Relaxed point defects in CaO2 (C2/c)

Each is one defect in a periodic cell, named by the atoms that it adds and removes. Nearby atoms may have rearranged, and its site needn't be the most stable one. Unless it was free, the lattice is the bulk crystal's, which may come from another functional.

One Ca vacancy (Ca23O48, charge -2), loosely relaxed in r2SCAN+rVV10:
71
Lattice="-6.556 5.4235 6.2754 6.556 5.4235 -6.2754 -6.9524 5.4235 -5.9971" pbc="T T T"
Ca -1.193 9.683 -10.715
O -0.642 8.5 -8.652
O -3.99 10.338 -8.611
Ca -2.735 12.162 -7.701
Ca -2.777 8.528 -7.618
O 1.835 8.466 -6.718
O -1.585 6.723 -6.626
O -4.885 8.548 -6.631
O -1.566 10.317 -6.628
O -4.909 12.147 -6.614
O 4.46 5.892 -5.78
O 1.123 7.712 -5.637
O -2.24 5.933 -5.528
O -5.5 7.759 -5.512
O -2.225 9.545 -5.515
O -5.569 11.382 -5.499
O -5.596 14.956 -5.467
Ca 2.417 5.951 -4.7
Ca -0.996 4.135 -4.584
Ca -0.996 7.746 -4.581
Ca -0.994 11.366 -4.587
Ca -4.413 5.944 -4.475
Ca -4.394 9.539 -4.521
Ca -4.371 13.168 -4.509
Ca -7.753 11.32 -4.447
O 3.598 4.109 -3.707
O 3.511 7.761 -3.662
O 0.238 9.546 -3.655
O 0.248 5.93 -3.642
O -3.145 11.359 -3.552
O -3.129 4.108 -3.542
O -3.119 7.71 -3.532
O -6.54 13.183 -3.501
O -6.45 5.895 -3.394
O -6.309 9.884 -3.32
O -0.412 3.117 -2.524
O -0.403 6.721 -2.543
O -3.829 8.464 -2.45
O -0.419 10.317 -2.54
O -3.767 4.859 -2.416
O -3.794 12.145 -2.449
O -7.166 6.603 -2.305
O -10.615 8.548 -2.262
O -7.264 10.374 -2.298
O -10.587 12.148 -2.275
Ca 0.832 4.907 -1.56
Ca 0.786 8.522 -1.551
Ca 0.75 1.315 -1.474
Ca -6.032 8.469 -1.497
Ca -2.606 10.275 -1.506
Ca -5.964 12.094 -1.458
Ca -2.523 3.055 -1.394
Ca -5.939 4.854 -1.398
Ca -2.581 6.667 -1.432
Ca -9.38 10.329 -1.333
O -1.381 1.179 -0.592
O -1.274 4.95 -0.596
O -1.346 8.505 -0.515
O -4.776 10.28 -0.481
O -4.752 6.72 -0.447
O -8.137 8.542 -0.368
O -11.514 10.336 -0.285
O -2.25 4.479 0.416
O -2.007 7.765 0.608
O -5.417 9.53 0.644
O -5.402 5.934 0.654
O -8.779 7.741 0.725
Ca -4.149 4.117 1.622
Ca -4.182 7.737 1.614
O -2.977 5.959 2.607
O -6.329 7.74 2.656

One Ca vacancy (Ca23O48, charge -1, atomic moments summing to 0.9 μB), loosely relaxed in r2SCAN+rVV10:
71
Lattice="-6.556 5.4235 6.2754 6.556 5.4235 -6.2754 -6.9524 5.4235 -5.9971" pbc="T T T"
Ca -1.194 9.589 -10.724
O -0.628 8.5 -8.65
O -3.989 10.325 -8.603
Ca -2.759 12.153 -7.675
Ca -2.78 8.515 -7.624
O 1.833 8.465 -6.72
O -1.585 6.726 -6.629
O -4.902 8.533 -6.617
O -1.564 10.32 -6.644
O -4.912 12.144 -6.615
O 4.534 5.92 -5.754
O 1.133 7.721 -5.629
O -2.24 5.937 -5.533
O -5.514 7.75 -5.513
O -2.228 9.557 -5.535
O -5.571 11.383 -5.503
O -5.597 14.964 -5.462
Ca 2.413 5.955 -4.669
Ca -0.997 4.14 -4.585
Ca -0.998 7.746 -4.588
Ca -0.997 11.373 -4.588
Ca -4.404 5.957 -4.5
Ca -4.408 9.539 -4.519
Ca -4.365 13.163 -4.516
Ca -7.752 11.293 -4.444
O 3.608 4.116 -3.708
O 3.521 7.749 -3.658
O 0.247 5.937 -3.639
O 0.236 9.555 -3.636
O -3.149 11.346 -3.552
O -3.148 4.124 -3.543
O -3.124 7.723 -3.541
O -6.533 13.166 -3.491
O -6.527 5.92 -3.419
O -6.291 9.905 -3.302
O -0.417 3.1 -2.526
O -0.405 6.727 -2.542
O -0.426 10.32 -2.526
O -3.819 4.871 -2.438
O -3.823 8.465 -2.449
O -3.762 12.141 -2.439
O -7.154 6.638 -2.346
O -10.597 8.533 -2.275
O -7.253 10.377 -2.286
O -10.589 12.146 -2.276
Ca 0.821 4.9 -1.559
Ca 0.768 1.305 -1.493
Ca -6.012 8.512 -1.48
Ca 0.794 8.515 -1.542
Ca -2.605 10.256 -1.53
Ca -2.535 3.089 -1.413
Ca -5.944 4.837 -1.365
Ca -2.595 6.656 -1.449
Ca -5.955 12.085 -1.443
Ca -9.364 10.323 -1.335
O -1.395 1.214 -0.551
O -1.287 4.95 -0.606
O -4.784 6.72 -0.454
O -1.36 8.497 -0.524
O -4.726 10.297 -0.457
O -8.127 8.525 -0.369
O -11.508 10.326 -0.287
O -2.271 4.502 0.398
O -2.014 7.742 0.592
O -5.399 9.552 0.648
O -5.397 5.925 0.659
O -8.775 7.739 0.729
Ca -4.14 4.114 1.623
Ca -4.181 7.743 1.615
O -2.98 5.961 2.609
O -6.327 7.738 2.65

One O vacancy (Ca24O47, charge -2), loosely relaxed in r2SCAN+rVV10:
71
Lattice="-6.556 5.4235 6.2754 6.556 5.4235 -6.2754 -6.9524 5.4235 -5.9971" pbc="T T T"
Ca -1.18 9.609 -10.731
O -3.846 10.515 -8.772
O -0.578 8.58 -8.709
Ca -2.799 8.627 -7.664
Ca -2.664 12.168 -7.651
O -4.792 8.716 -6.901
O -1.543 6.768 -6.674
O 1.816 8.538 -6.723
O -1.572 10.326 -6.552
O -4.901 12.149 -6.598
O 4.535 5.92 -5.719
O -2.167 5.971 -5.568
O 1.137 7.768 -5.631
O -5.606 11.373 -5.518
O -2.233 9.553 -5.448
O -5.577 14.955 -5.437
O -5.82 7.28 -4.979
Ca 2.387 5.975 -4.732
Ca -4.559 9.25 -4.729
Ca -0.971 4.152 -4.565
Ca -0.995 7.79 -4.586
Ca -4.273 5.906 -4.522
Ca -7.737 11.356 -4.477
Ca -1.015 11.385 -4.496
Ca -4.357 13.12 -4.526
Ca -7.793 7.683 -4.329
O 3.624 4.147 -3.81
O 0.252 5.974 -3.654
O 3.548 7.823 -3.7
O 0.23 9.576 -3.587
O -3.207 11.306 -3.553
O -3.142 4.103 -3.5
O -3.1 7.726 -3.519
O -6.59 9.554 -3.461
O -6.521 13.173 -3.522
O -0.451 3.113 -2.506
O -0.417 6.726 -2.539
O -0.388 10.366 -2.462
O -3.872 4.887 -2.441
O -7.215 6.525 -2.397
O -3.828 8.461 -2.438
O -7.211 10.363 -2.363
O -3.812 12.135 -2.447
O -10.575 8.565 -2.28
O -10.514 12.149 -2.341
Ca 0.915 4.901 -1.628
Ca -2.576 3.09 -1.462
Ca -2.575 6.693 -1.471
Ca -6.044 8.389 -1.498
Ca 0.81 8.531 -1.537
Ca -2.609 10.294 -1.531
Ca -6.031 4.949 -1.351
Ca -9.338 10.371 -1.352
Ca -5.962 12.139 -1.444
Ca 0.907 1.483 -1.247
O -1.412 1.289 -0.557
O -1.35 4.908 -0.54
O -1.349 8.53 -0.52
O -4.767 10.307 -0.497
O -4.72 6.701 -0.411
O -8.143 8.599 -0.325
O -11.443 10.272 -0.269
O -2.028 4.148 0.573
O -2.006 7.762 0.591
O -5.418 9.546 0.618
O -5.424 5.964 0.691
O -8.758 7.767 0.76
Ca -4.191 4.17 1.632
Ca -4.194 7.77 1.654
O -2.93 5.931 2.543
O -6.32 7.776 2.68

One O vacancy (Ca24O47, charge -4), loosely relaxed in r2SCAN+rVV10:
71
Lattice="-6.556 5.4235 6.2754 6.556 5.4235 -6.2754 -6.9524 5.4235 -5.9971" pbc="T T T"
Ca -1.137 9.784 -10.575
O -3.893 10.468 -8.808
O -0.584 8.572 -8.657
Ca -2.831 8.568 -7.692
Ca -2.707 12.117 -7.708
O -4.804 8.696 -6.898
O -1.54 6.757 -6.709
O 1.792 8.546 -6.701
O -1.712 10.275 -6.561
O -4.883 12.143 -6.582
O 4.516 5.994 -5.722
O -2.13 5.928 -5.599
O 1.126 7.726 -5.639
O -5.581 11.373 -5.494
O -2.258 9.48 -5.422
O -5.593 14.972 -5.396
O -5.795 7.242 -4.89
Ca 2.37 5.917 -4.777
Ca -4.544 9.222 -4.753
Ca -0.987 7.723 -4.61
Ca -7.734 11.405 -4.466
Ca -4.238 13.19 -4.542
Ca -7.828 7.737 -4.377
Ca -1 11.311 -4.443
Ca -4.218 5.81 -4.339
O 3.568 4.08 -3.841
O -3.015 3.976 -3.716
O 0.271 5.897 -3.695
O 3.499 7.815 -3.714
O -3.045 7.749 -3.559
O -6.595 9.559 -3.489
O -3.149 11.429 -3.499
O -6.516 13.222 -3.515
O 0.093 9.408 -3.412
O -7.339 6.339 -2.553
O -0.325 6.678 -2.568
O -3.654 8.707 -2.588
O -0.441 3.163 -2.399
O -7.191 10.392 -2.39
O -3.834 12.191 -2.406
O -10.603 8.549 -2.274
O -0.369 10.361 -2.346
O -10.531 12.098 -2.319
O -4.07 5.426 -2.028
Ca -2.671 3.315 -1.599
Ca 0.931 4.879 -1.619
Ca -5.961 8.311 -1.643
Ca -2.389 6.869 -1.511
Ca -2.57 10.407 -1.491
Ca -5.952 12.155 -1.465
Ca 0.822 8.526 -1.445
Ca -9.334 10.332 -1.33
Ca 0.906 1.468 -1.19
O -4.55 6.612 -1.205
Ca -6.122 5.01 -1.097
O -1.461 1.431 -0.54
O -1.329 4.987 -0.523
O -8.073 8.543 -0.489
O -4.769 10.285 -0.549
O -1.319 8.628 -0.389
O -11.421 10.271 -0.216
O -5.378 9.407 0.506
O -2.057 4.234 0.565
O -8.614 7.622 0.568
O -2.036 7.792 0.638
O -5.575 5.864 0.98
Ca -4.3 7.578 1.614
Ca -4.311 4.208 1.665
Ca -7.563 9.439 1.672
O -2.909 5.889 2.579
O -6.363 7.757 2.801

One O vacancy (Ca24O47, charge -1, atomic moments summing to 0.9 μB), relaxed in r2SCAN+rVV10:
71
Lattice="-6.556 5.4235 6.2754 6.556 5.4235 -6.2754 -6.9524 5.4235 -5.9971" pbc="T T T"
Ca -1.201 9.605 -10.696
O -0.598 8.554 -8.675
O -3.932 10.418 -8.664
Ca -2.645 12.136 -7.68
Ca -2.785 8.56 -7.628
O -4.843 8.632 -6.767
O -1.543 6.742 -6.658
O 1.817 8.525 -6.721
O -1.551 10.312 -6.596
O -4.898 12.147 -6.597
O 4.544 5.93 -5.703
O -2.178 5.956 -5.554
O 1.153 7.752 -5.623
O -2.211 9.551 -5.488
O -5.605 11.392 -5.503
O -5.61 15.018 -5.417
O -5.733 7.499 -5.161
Ca 2.383 5.946 -4.697
Ca -0.975 4.141 -4.58
Ca -0.979 7.773 -4.576
Ca -4.461 9.434 -4.614
Ca -4.295 5.969 -4.53
Ca -7.747 11.367 -4.459
Ca -1.006 11.379 -4.533
Ca -4.359 13.163 -4.534
Ca -7.785 7.736 -4.394
O 3.606 4.135 -3.742
O 3.571 7.784 -3.699
O 0.246 5.952 -3.625
O 0.235 9.573 -3.586
O -3.192 11.321 -3.564
O -3.145 4.138 -3.532
O -3.097 7.756 -3.527
O -6.566 9.574 -3.465
O -6.525 13.176 -3.5
O -7.141 6.495 -2.552
O -0.457 3.108 -2.508
O -3.872 4.912 -2.468
O -0.418 6.716 -2.516
O -0.402 10.358 -2.473
O -3.812 12.135 -2.462
O -3.827 8.49 -2.446
O -7.207 10.354 -2.359
O -10.563 8.534 -2.289
O -10.542 12.135 -2.32
Ca 0.847 4.896 -1.567
Ca -2.596 3.1 -1.478
Ca -2.583 6.709 -1.472
Ca -6.032 8.391 -1.5
Ca 0.807 8.524 -1.528
Ca -2.602 10.306 -1.506
Ca 0.841 1.383 -1.405
Ca -6.002 4.936 -1.371
Ca -5.955 12.123 -1.428
Ca -9.339 10.348 -1.343
O -1.409 1.3 -0.547
O -1.367 4.915 -0.534
O -1.35 8.531 -0.507
O -4.755 10.295 -0.486
O -4.724 6.702 -0.418
O -8.124 8.565 -0.355
O -11.464 10.3 -0.266
O -2.042 4.156 0.573
O -2.016 7.769 0.601
O -5.415 9.537 0.623
O -5.415 5.955 0.684
O -8.758 7.751 0.733
Ca -4.189 4.156 1.631
Ca -4.189 7.762 1.639
O -2.945 5.934 2.565
O -6.32 7.762 2.686

One O vacancy (Ca24O47, charge -3, atomic moments summing to 0.9 μB), loosely relaxed in r2SCAN+rVV10:
71
Lattice="-6.556 5.4235 6.2754 6.556 5.4235 -6.2754 -6.9524 5.4235 -5.9971" pbc="T T T"
Ca -1.162 9.77 -10.544
O -3.964 10.378 -8.7
O -0.61 8.549 -8.628
Ca -2.668 12.092 -7.745
Ca -2.841 8.512 -7.646
O -1.541 6.735 -6.704
O 1.799 8.528 -6.702
O -4.869 8.608 -6.722
O -1.692 10.266 -6.616
O -4.866 12.135 -6.59
O 4.517 6.007 -5.71
O -2.131 5.911 -5.592
O 1.143 7.709 -5.634
O -2.229 9.48 -5.47
O -5.601 11.408 -5.497
O -5.618 15.032 -5.387
O -5.709 7.43 -5.048
Ca 2.367 5.89 -4.73
Ca -0.971 7.703 -4.606
Ca -4.436 9.45 -4.636
Ca -4.248 13.226 -4.553
Ca -0.998 11.299 -4.472
Ca -4.205 5.844 -4.353
Ca -7.832 7.792 -4.428
Ca -7.749 11.429 -4.449
O 3.55 4.062 -3.773
O -3.024 4.006 -3.725
O 0.267 5.878 -3.67
O 3.518 7.779 -3.711
O -3.04 7.79 -3.564
O -6.569 9.574 -3.498
O -3.177 11.396 -3.546
O -6.523 13.23 -3.496
O 0.091 9.393 -3.409
O -7.276 6.32 -2.702
O -3.654 8.714 -2.564
O -0.325 6.666 -2.547
O -0.444 3.147 -2.409
O -7.188 10.377 -2.392
O -0.385 10.352 -2.361
O -3.829 12.177 -2.443
O -10.587 8.523 -2.277
O -10.564 12.086 -2.301
O -4.063 5.455 -2.055
Ca -2.686 3.328 -1.605
Ca 0.87 4.872 -1.567
Ca -5.932 8.361 -1.615
Ca -2.389 6.883 -1.507
Ca -2.568 10.418 -1.478
Ca -5.947 12.149 -1.456
Ca 0.823 8.514 -1.435
Ca 0.84 1.371 -1.342
Ca -9.33 10.309 -1.327
O -4.556 6.621 -1.208
Ca -6.096 4.994 -1.122
O -1.454 1.432 -0.535
O -1.343 4.988 -0.508
O -8.052 8.51 -0.507
O -4.759 10.285 -0.531
O -1.32 8.636 -0.382
O -11.435 10.295 -0.224
O -5.371 9.411 0.524
O -2.073 4.244 0.579
O -8.625 7.611 0.553
O -2.047 7.808 0.643
O -5.572 5.839 0.975
Ca -4.293 7.56 1.579
Ca -4.307 4.187 1.666
Ca -7.564 9.434 1.665
O -2.924 5.898 2.602
O -6.359 7.744 2.791

One interstitial Ca atom (Ca25O48, charge +2), loosely relaxed in r2SCAN+rVV10:
73
Lattice="-6.556 5.4235 6.2754 6.556 5.4235 -6.2754 -6.9524 5.4235 -5.9971" pbc="T T T"
Ca -1.199 9.573 -10.71
O -0.635 8.5 -8.638
O -3.966 10.316 -8.612
Ca -2.788 8.486 -7.625
Ca -2.752 12.106 -7.573
O -1.556 6.688 -6.682
O -4.906 8.502 -6.614
O 1.96 8.726 -6.619
O -1.564 10.316 -6.642
O -4.896 12.155 -6.56
O 4.543 5.944 -5.68
O 1.214 7.819 -5.677
O -2.224 5.961 -5.554
O -2.244 9.557 -5.557
O -5.591 7.777 -5.501
O -5.579 11.397 -5.476
O -5.583 15.025 -5.438
Ca 2.44 5.964 -4.672
Ca -0.968 7.772 -4.706
Ca -0.994 4.162 -4.589
Ca -4.384 5.997 -4.509
Ca -4.391 9.606 -4.545
Ca -1.071 11.373 -4.532
Ca -4.351 13.227 -4.494
Ca -7.697 7.719 -4.428
Ca -7.62 11.387 -4.418
O 3.641 4.12 -3.71
O 0.301 5.95 -3.734
O -3.138 7.833 -3.681
O 3.612 7.789 -3.624
O -6.518 5.923 -3.477
O 0.051 9.519 -3.503
O -6.508 9.577 -3.457
O -3.177 11.394 -3.508
O -6.508 13.211 -3.484
O -3.135 4.296 -3.367
O -0.226 6.77 -2.622
O -0.396 3.139 -2.521
O -3.799 8.492 -2.497
O -10.561 12.004 -2.473
O -7.19 6.71 -2.39
O -0.489 10.334 -2.392
O -7.179 10.364 -2.369
O -3.828 12.17 -2.415
O -3.776 5.082 -2.255
O -10.556 8.456 -2.167
Ca -2.278 6.904 -1.876
Ca 0.882 4.914 -1.589
Ca -2.471 2.975 -1.524
Ca -2.628 10.323 -1.453
Ca -6.082 4.899 -1.426
Ca 0.787 8.517 -1.42
Ca -6.002 8.569 -1.418
Ca -5.941 12.138 -1.413
Ca -9.312 10.296 -1.337
O -1.285 4.96 -0.628
O -1.314 1.234 -0.509
O -1.4 8.466 -0.45
O -4.73 10.342 -0.447
O -5.051 6.797 -0.323
O -8.109 8.514 -0.344
O -11.471 10.332 -0.291
Ca -3.377 5.444 0.072
O -1.731 4.066 0.495
O -2.159 7.562 0.484
O -5.433 9.634 0.659
O -5.464 5.892 0.8
O -8.79 7.786 0.77
Ca -4.282 7.895 1.684
Ca -4.452 3.957 2.016
O -2.97 5.792 2.412
O -6.353 7.731 2.675
Ca -5.752 6.705 4.738

One interstitial Ca atom (Ca25O48, charge +1, atomic moments summing to 0.9 μB), loosely relaxed in r2SCAN+rVV10:
73
Lattice="-6.556 5.4235 6.2754 6.556 5.4235 -6.2754 -6.9524 5.4235 -5.9971" pbc="T T T"
Ca -1.209 9.541 -10.719
O -0.644 8.483 -8.665
O -4 10.274 -8.594
Ca -2.79 8.484 -7.62
Ca -2.77 12.075 -7.528
O -1.532 6.696 -6.687
O 1.879 8.682 -6.742
O -4.926 8.526 -6.591
O -1.55 10.303 -6.637
O -4.911 12.161 -6.525
O 4.536 5.919 -5.686
O 1.245 7.78 -5.719
O -2.209 5.983 -5.553
O -5.607 7.784 -5.482
O -2.241 9.563 -5.546
O -5.572 11.389 -5.436
O -5.569 15.033 -5.422
Ca 2.425 5.916 -4.684
Ca -0.903 7.815 -4.746
Ca -1.011 4.154 -4.583
Ca -4.383 6.019 -4.491
Ca -4.389 9.601 -4.534
Ca -7.684 11.281 -4.498
Ca -1.046 11.373 -4.527
Ca -4.352 13.229 -4.464
Ca -7.748 7.722 -4.413
O 0.288 5.926 -3.777
O 3.636 4.118 -3.704
O -3.099 7.843 -3.706
O -6.542 5.91 -3.48
O 3.541 7.632 -3.513
O -6.499 9.552 -3.464
O 0.175 9.586 -3.541
O -3.169 11.385 -3.506
O -6.55 13.155 -3.512
O -3.135 4.309 -3.351
O -0.075 6.895 -2.726
O -0.401 3.131 -2.531
O -3.764 8.461 -2.501
O -7.212 6.697 -2.389
O -7.183 10.336 -2.384
O -0.466 10.327 -2.425
O -10.57 12.107 -2.383
O -3.769 12.201 -2.406
O -3.805 5.14 -2.292
O -10.535 8.461 -2.126
Ca -2.142 6.883 -1.946
Ca 0.83 4.948 -1.574
Ca -2.612 10.32 -1.466
Ca -5.928 12.128 -1.452
Ca -2.432 3.06 -1.409
Ca -6.083 4.896 -1.437
Ca -6.002 8.544 -1.428
Ca 0.835 8.561 -1.436
Ca -9.313 10.324 -1.344
O -1.288 5.106 -0.771
O -1.308 1.225 -0.497
O -1.368 8.48 -0.486
O -4.733 10.317 -0.471
O -5.108 6.793 -0.302
O -8.121 8.517 -0.341
O -11.463 10.363 -0.264
Ca -3.327 5.534 -0.002
O -2.171 7.628 0.458
O -5.435 9.605 0.637
O -5.447 5.845 0.807
O -8.79 7.78 0.778
O -2.148 3.926 0.876
Ca -4.283 7.873 1.701
Ca -4.289 3.892 1.933
O -3.011 5.872 2.499
O -6.357 7.725 2.665
Ca -5.756 6.722 4.741

One interstitial O atom (Ca24O49, charge -2), loosely relaxed in r2SCAN+rVV10:
73
Lattice="-6.556 5.4235 6.2754 6.556 5.4235 -6.2754 -6.9524 5.4235 -5.9971" pbc="T T T"
Ca -1.184 9.566 -10.735
O -0.655 8.512 -8.645
O -3.986 10.33 -8.603
Ca -2.798 8.505 -7.601
Ca -2.79 12.138 -7.622
O 1.84 8.503 -6.747
O -1.498 6.707 -6.577
O -1.607 10.321 -6.642
O -4.91 12.146 -6.584
O -5.003 8.616 -6.478
O 4.489 5.93 -5.678
O 1.168 7.754 -5.633
O -2.174 5.936 -5.488
O -2.247 9.549 -5.524
O -5.625 11.41 -5.484
O -5.576 7.731 -5.419
O -5.57 14.927 -5.382
Ca 2.378 5.945 -4.676
Ca -0.945 4.127 -4.574
Ca -0.993 11.38 -4.607
Ca -4.336 5.941 -4.492
Ca -0.981 7.782 -4.541
Ca -4.406 9.579 -4.479
Ca -7.933 11.341 -4.547
Ca -4.395 13.167 -4.501
Ca -7.71 7.672 -4.437
O 3.588 4.094 -3.704
O 3.616 7.749 -3.71
O 0.287 9.584 -3.682
O -3.106 4.095 -3.573
O 0.249 5.963 -3.614
O -3.144 11.365 -3.554
O -6.505 5.916 -3.463
O -3.146 7.754 -3.536
O -6.557 9.584 -3.482
O -6.587 13.139 -3.482
O -0.377 3.072 -2.569
O -0.379 10.375 -2.592
O -3.829 4.816 -2.476
O -0.409 6.743 -2.505
O -3.838 12.115 -2.457
O -7.247 6.663 -2.396
O -3.828 8.503 -2.432
O -7.265 10.355 -2.411
O -10.509 8.547 -2.324
O -10.59 12.144 -1.709
Ca 0.838 4.916 -1.576
Ca 0.86 8.561 -1.593
Ca -2.553 3.033 -1.508
Ca -6.034 8.567 -1.452
Ca -2.599 10.285 -1.5
Ca -5.979 4.865 -1.418
Ca -5.996 12.136 -1.425
Ca -2.658 6.593 -1.332
Ca -9.342 10.334 -1.268
O -1.21 4.74 -0.675
O -5.008 6.792 -0.625
O -1.159 8.819 -0.634
O -1.349 1.167 -0.531
O -4.765 10.358 -0.494
O -8.12 8.517 -0.359
O -11.514 10.31 -0.213
O -1.912 7.972 0.347
O -1.667 3.836 0.399
O -5.61 6.035 0.503
O -5.4 9.579 0.619
O -3.024 5.903 0.697
O -8.791 7.755 0.739
Ca -4.063 4.262 1.536
Ca -4.113 7.64 1.462
O -6.261 7.716 2.605
O -3.123 6.191 2.961
Ca -5.797 6.732 4.766

One interstitial O atom (Ca24O49, charge -4), loosely relaxed in r2SCAN+rVV10:
73
Lattice="-6.556 5.4235 6.2754 6.556 5.4235 -6.2754 -6.9524 5.4235 -5.9971" pbc="T T T"
O -0.651 8.524 -8.677
O -3.983 10.33 -8.643
Ca -2.777 8.576 -7.618
Ca -2.836 12.244 -7.567
O 1.795 8.533 -6.752
O -1.494 6.769 -6.61
O -1.674 10.357 -6.595
O -4.917 12.033 -6.564
O -4.952 8.658 -6.496
O 4.49 5.911 -5.708
O -5.376 14.69 -5.656
O 1.164 7.745 -5.633
O -2.156 6.015 -5.503
O -5.523 7.733 -5.461
O -2.259 9.53 -5.478
O -5.658 11.373 -5.438
Ca 2.407 5.947 -4.683
Ca -0.978 7.796 -4.552
Ca -0.972 11.386 -4.633
Ca -7.607 14.97 -4.569
Ca -0.981 4.167 -4.483
Ca -4.318 5.861 -4.55
Ca -7.923 11.286 -4.538
Ca -4.39 13.107 -4.464
Ca -4.419 9.524 -4.444
Ca -7.595 7.49 -4.197
O -6.318 5.689 -3.912
O 3.557 7.749 -3.76
O 3.616 4.1 -3.745
O 0.287 9.585 -3.711
O 0.275 5.967 -3.603
O -3.117 4.057 -3.508
O -3.138 7.725 -3.519
O -3.153 11.318 -3.521
O -6.583 13.117 -3.489
O -6.517 9.631 -3.403
O -0.379 10.37 -2.612
O -0.372 3.055 -2.538
O -0.431 6.712 -2.503
O -3.807 4.813 -2.412
O -3.824 8.475 -2.409
O -10.508 8.604 -2.386
O -7.279 10.411 -2.38
O -3.831 12.088 -2.421
O -7.458 6.979 -2.021
O -10.599 12.236 -1.765
Ca -6.158 5.185 -1.705
Ca 0.887 8.51 -1.677
Ca 0.844 4.88 -1.563
Ca 0.758 1.302 -1.471
Ca -2.616 10.247 -1.48
Ca -2.566 3.012 -1.425
Ca -5.994 12.182 -1.419
Ca -2.659 6.562 -1.34
Ca -6.195 8.573 -1.338
Ca -9.361 10.406 -1.299
O -1.136 8.771 -0.709
O -1.362 1.13 -0.577
O -1.155 4.623 -0.595
O -4.942 6.853 -0.63
O -4.791 10.361 -0.457
O -11.492 10.306 -0.344
O -8.337 8.734 -0.13
O -1.877 7.929 0.294
O -1.626 3.74 0.508
O -5.604 6.083 0.458
O -2.998 5.873 0.687
O -5.428 9.6 0.673
O -8.808 7.748 0.874
Ca -4.094 7.649 1.441
Ca -4.091 4.261 1.489
O -6.257 7.729 2.607
O -3.148 6.215 2.921

One interstitial O atom (Ca24O49, charge -1, atomic moments summing to 0.9 μB), loosely relaxed in r2SCAN+rVV10:
73
Lattice="-6.556 5.4235 6.2754 6.556 5.4235 -6.2754 -6.9524 5.4235 -5.9971" pbc="T T T"
Ca -1.185 9.572 -10.719
O -0.625 8.53 -8.647
O -3.938 10.348 -8.609
Ca -2.769 8.527 -7.597
Ca -2.773 12.15 -7.613
O 1.827 8.484 -6.704
O -1.539 6.715 -6.616
O -1.569 10.336 -6.634
O -4.913 12.155 -6.571
O -4.936 8.553 -6.52
O 4.524 5.933 -5.676
O 1.131 7.73 -5.612
O -2.207 5.945 -5.518
O -2.24 9.569 -5.53
O -5.616 11.4 -5.477
O -5.579 7.745 -5.439
O -5.598 14.969 -5.44
Ca 2.397 5.954 -4.672
Ca -0.962 4.137 -4.577
Ca -1.007 7.768 -4.566
Ca -1.022 11.391 -4.577
Ca -4.356 5.952 -4.5
Ca -4.398 9.582 -4.489
Ca -7.898 11.351 -4.525
Ca -4.395 13.185 -4.498
Ca -7.707 7.702 -4.426
O 3.607 4.101 -3.712
O 3.618 7.792 -3.704
O -3.125 4.121 -3.582
O 0.255 5.959 -3.638
O 0.199 9.573 -3.61
O -6.504 5.93 -3.455
O -3.149 7.758 -3.536
O -6.544 9.596 -3.471
O -3.162 11.378 -3.539
O -6.577 13.148 -3.489
O -0.374 3.089 -2.558
O -3.811 4.866 -2.479
O -0.397 6.733 -2.53
O -0.433 10.365 -2.51
O -7.205 6.69 -2.37
O -3.823 8.511 -2.431
O -7.256 10.358 -2.396
O -3.828 12.145 -2.436
O -10.559 8.523 -2.298
O -10.585 12.197 -2.036
Ca 0.905 4.914 -1.603
Ca -2.572 3.103 -1.484
Ca 0.803 8.535 -1.543
Ca -2.601 10.31 -1.479
Ca -5.931 4.899 -1.389
Ca -2.58 6.649 -1.426
Ca -6.009 8.563 -1.423
Ca -5.99 12.133 -1.422
Ca -9.363 10.345 -1.297
O -1.11 4.761 -0.711
O -1.304 8.611 -0.578
O -1.356 1.234 -0.52
O -4.907 6.82 -0.506
O -4.754 10.353 -0.462
O -8.128 8.538 -0.368
O -11.513 10.333 -0.266
O -1.611 3.962 0.403
O -3.056 5.506 0.436
O -2.016 7.901 0.518
O -5.554 6.036 0.592
O -8.795 7.772 0.732
O -5.386 9.574 0.653
Ca -4.245 4.159 1.639
Ca -4.146 7.674 1.563
O -6.292 7.718 2.608
O -3.074 6.04 2.778
Ca -5.778 6.742 4.754

One interstitial O atom (Ca24O49, charge -3, atomic moments summing to 0.9 μB), loosely relaxed in r2SCAN+rVV10:
73
Lattice="-6.556 5.4235 6.2754 6.556 5.4235 -6.2754 -6.9524 5.4235 -5.9971" pbc="T T T"
Ca -1.132 9.571 -10.772
O -0.663 8.506 -8.662
O -3.986 10.333 -8.623
Ca -2.788 8.543 -7.606
Ca -2.811 12.183 -7.6
O 1.792 8.546 -6.768
O -1.499 6.731 -6.591
O -1.64 10.334 -6.611
O -4.917 12.104 -6.577
O -4.976 8.644 -6.493
O 4.478 5.926 -5.697
O 1.165 7.758 -5.649
O -2.165 5.965 -5.493
O -2.253 9.534 -5.494
O -5.636 11.395 -5.466
O -5.495 14.81 -5.514
O -5.543 7.736 -5.447
Ca 2.385 5.945 -4.682
Ca -0.984 11.382 -4.615
Ca -0.959 4.138 -4.54
Ca -4.325 5.904 -4.514
Ca -0.979 7.788 -4.547
Ca -4.411 9.552 -4.462
Ca -7.93 11.314 -4.539
Ca -4.393 13.139 -4.48
Ca -7.651 7.579 -4.325
O 3.595 4.096 -3.723
O -6.378 5.771 -3.722
O 3.574 7.749 -3.739
O 0.285 9.584 -3.69
O 0.259 5.965 -3.611
O -3.108 4.073 -3.547
O -3.142 7.741 -3.523
O -6.536 9.614 -3.451
O -3.147 11.343 -3.536
O -6.586 13.129 -3.49
O -0.373 3.066 -2.553
O -0.379 10.373 -2.595
O -0.417 6.729 -2.504
O -3.798 4.818 -2.444
O -3.827 8.493 -2.419
O -7.273 10.376 -2.395
O -3.832 12.105 -2.438
O -10.512 8.573 -2.35
O -7.369 6.848 -2.174
O -10.591 12.193 -1.736
Ca 0.841 4.903 -1.57
Ca -6.059 5.012 -1.552
Ca 0.87 8.541 -1.62
Ca 0.762 1.309 -1.493
Ca -2.56 3.026 -1.466
Ca -2.607 10.271 -1.492
Ca -6.098 8.554 -1.415
Ca -5.997 12.156 -1.428
Ca -2.65 6.581 -1.33
Ca -9.352 10.365 -1.285
O -1.157 8.791 -0.664
O -1.181 4.683 -0.631
O -4.96 6.822 -0.623
O -1.347 1.151 -0.545
O -4.78 10.358 -0.481
O -8.213 8.617 -0.257
O -11.5 10.308 -0.276
O -1.898 7.955 0.336
O -1.641 3.784 0.455
O -5.611 6.065 0.478
O -5.413 9.584 0.638
O -3.012 5.88 0.695
O -8.802 7.751 0.803
Ca -4.082 4.255 1.512
Ca -4.102 7.64 1.454
O -6.259 7.72 2.609
O -3.135 6.198 2.944
